Relaxed surfaces of LuHfN2 (R-3m)

Miller indices refer to the conventional cell with roughly a = 3.3 Å, c = 16.1 Å. A slab's termination, or an adsorbate's site, needn't be the most stable one. Unless it was free, the lattice is the bulk crystal's, which may come from another functional.

A (10-14) slab (4 Hf, 4 Lu and 8 N atoms), relaxed in RPBE:
16
Lattice="3.2935 0 0 0 6.6194 0 0 0 22.336" pbc="T T F"
N 0 3.458 7.644
Lu 1.647 1.696 7.698
N 0 6.58 7.684
Hf 1.647 5.019 7.822
N 1.647 5.052 9.912
N 1.647 1.641 9.961
Lu 0 3.309 10.044
Hf 0 0.069 10.055
Hf 1.647 1.634 12.281
Lu 1.647 5.013 12.292
N 0 0.063 12.375
N 0 3.271 12.424
Hf 0 3.304 14.514
Lu 0 0.007 14.638
N 1.647 1.742 14.652
N 1.647 4.865 14.692

A (10-14) slab with H added as an adsorbate (1 H, 8 Hf, 8 Lu and 16 N atoms), relaxed in RPBE with the first 16 atoms held:
33
Lattice="6.587 0 0 0 6.6194 0 0 0 22.336" pbc="T T F"
Lu 1.647 1.696 6.448
Lu 4.94 1.696 6.448
N 0 3.458 6.394
N 3.294 3.458 6.394
N 0 6.58 6.434
N 3.294 6.58 6.434
Hf 1.647 5.019 6.572
Hf 4.94 5.019 6.572
N 1.647 1.641 8.711
N 4.94 1.641 8.711
N 1.647 5.052 8.662
N 4.94 5.052 8.662
Hf 0 0.069 8.805
Hf 3.294 0.069 8.805
Lu 0 3.309 8.794
Lu 3.294 3.309 8.794
N 0 0.075 11.141
N 3.293 0.073 11.11
Hf 1.621 1.665 11.063
Hf 4.966 1.665 11.063
N 0.001 3.262 11.145
Lu 1.624 4.993 11.065
Lu 4.964 4.993 11.064
N 3.294 3.278 11.18
Hf 3.296 3.309 13.277
Lu 3.292 0.008 13.383
Lu 6.585 0.033 13.429
N 1.666 1.739 13.351
N 4.921 1.739 13.352
N 1.656 4.885 13.427
N 4.931 4.886 13.427
Hf 0 3.339 13.53
H 0.005 3.141 15.444

A (10-14) slab with H added as an adsorbate (1 H, 8 Hf, 8 Lu and 16 N atoms), relaxed in RPBE with the first 16 atoms held:
33
Lattice="6.587 0 0 0 6.6194 0 0 0 22.336" pbc="T T F"
Lu 1.647 1.696 6.448
Lu 4.94 1.696 6.448
N 0 3.458 6.394
N 3.294 3.458 6.394
N 0 6.58 6.434
N 3.294 6.58 6.434
Hf 1.647 5.019 6.572
Hf 4.94 5.019 6.572
N 1.647 1.641 8.711
N 4.94 1.641 8.711
N 1.647 5.052 8.662
N 4.94 5.052 8.662
Hf 0 0.069 8.805
Hf 3.294 0.069 8.805
Lu 0 3.309 8.794
Lu 3.294 3.309 8.794
Hf 1.647 1.62 11.053
Hf 4.94 1.608 11.054
Lu 1.647 5.03 11.054
Lu 4.94 5.042 11.073
N 0.001 0.071 11.158
N 3.293 0.071 11.158
N 3.304 3.27 11.156
N 6.577 3.27 11.155
Hf 0.005 3.303 13.242
Hf 3.288 3.303 13.242
N 1.647 1.803 13.268
N 1.647 4.787 13.337
N 4.941 1.726 13.409
N 4.941 4.868 13.465
Lu 0.066 6.617 13.592
Lu 3.228 6.617 13.592
H 1.647 0.039 15.171

A (10-14) slab with S added as an adsorbate (8 Hf, 8 Lu, 16 N and 1 S atoms), relaxed in RPBE with the first 16 atoms held:
33
Lattice="6.587 0 0 0 6.6194 0 0 0 22.336" pbc="T T F"
Lu 1.647 1.696 6.448
Lu 4.94 1.696 6.448
N 0 3.458 6.394
N 3.294 3.458 6.394
N 0 6.58 6.434
N 3.294 6.58 6.434
Hf 1.647 5.019 6.572
Hf 4.94 5.019 6.572
N 1.647 1.641 8.711
N 4.94 1.641 8.711
N 1.647 5.052 8.662
N 4.94 5.052 8.662
Hf 0 0.069 8.805
Hf 3.294 0.069 8.805
Lu 0 3.309 8.794
Lu 3.294 3.309 8.794
N 0 0.099 11.149
N 3.294 0.071 11.101
Hf 1.61 1.66 11.09
Hf 4.977 1.66 11.09
Lu 1.608 5.01 11.101
Lu 4.979 5.01 11.101
N 0 3.262 11.176
N 3.294 3.293 11.163
N 1.757 1.734 13.232
N 4.83 1.734 13.232
Hf 3.294 3.291 13.274
Lu 3.294 0.001 13.411
N 1.636 4.882 13.475
N 4.951 4.882 13.475
Hf 0 3.332 13.623
Lu 0 0.138 13.719
S 0 2.014 15.691

A (10-14) slab with S added as an adsorbate (8 Hf, 8 Lu, 16 N and 1 S atoms), relaxed in RPBE with the first 16 atoms held:
33
Lattice="6.587 0 0 0 6.6194 0 0 0 22.336" pbc="T T F"
Lu 1.647 1.696 6.448
Lu 4.94 1.696 6.448
N 0 3.458 6.394
N 3.294 3.458 6.394
N 0 6.58 6.434
N 3.294 6.58 6.434
Hf 1.647 5.019 6.572
Hf 4.94 5.019 6.572
N 1.647 1.641 8.711
N 4.94 1.641 8.711
N 1.647 5.052 8.662
N 4.94 5.052 8.662
Hf 0 0.069 8.805
Hf 3.294 0.069 8.805
Lu 0 3.309 8.794
Lu 3.294 3.309 8.794
N 3.295 0.079 11.118
N 6.586 0.079 11.118
Hf 1.647 1.612 11.094
Hf 4.94 1.61 11.085
Lu 1.647 5.047 11.111
Lu 4.94 5.037 11.079
N 0.018 3.269 11.161
N 3.276 3.268 11.162
N 4.94 1.814 13.23
Hf 3.304 3.303 13.274
Hf 6.576 3.304 13.274
N 4.941 4.766 13.319
N 1.647 1.726 13.382
N 1.646 4.845 13.467
Lu 3.362 6.611 13.782
Lu 6.519 6.612 13.782
S 4.94 0.097 15.81

A (10-14) slab (8 Hf, 8 Lu and 16 N atoms), relaxed in RPBE with the first 16 atoms held:
32
Lattice="6.587 0 0 0 6.6194 0 0 0 22.336" pbc="T T F"
Lu 1.647 1.696 6.448
Lu 4.94 1.696 6.448
N 0 3.458 6.394
N 3.294 3.458 6.394
N 0 6.58 6.434
N 3.294 6.58 6.434
Hf 1.647 5.019 6.572
Hf 4.94 5.019 6.572
N 1.647 1.641 8.711
N 4.94 1.641 8.711
N 1.647 5.052 8.662
N 4.94 5.052 8.662
Hf 0 0.069 8.805
Hf 3.294 0.069 8.805
Lu 0 3.309 8.794
Lu 3.294 3.309 8.794
Hf 1.646 1.634 11.032
Hf 4.941 1.634 11.032
Lu 1.647 5.013 11.042
Lu 4.94 5.013 11.042
N 0 0.063 11.128
N 3.294 0.063 11.128
N 0 3.27 11.175
N 3.294 3.27 11.174
Hf 0 3.305 13.263
Hf 3.294 3.304 13.262
Lu 0 0.005 13.391
Lu 3.294 0.007 13.39
N 1.647 1.741 13.397
N 4.94 1.741 13.397
N 1.646 4.864 13.444
N 4.941 4.864 13.444
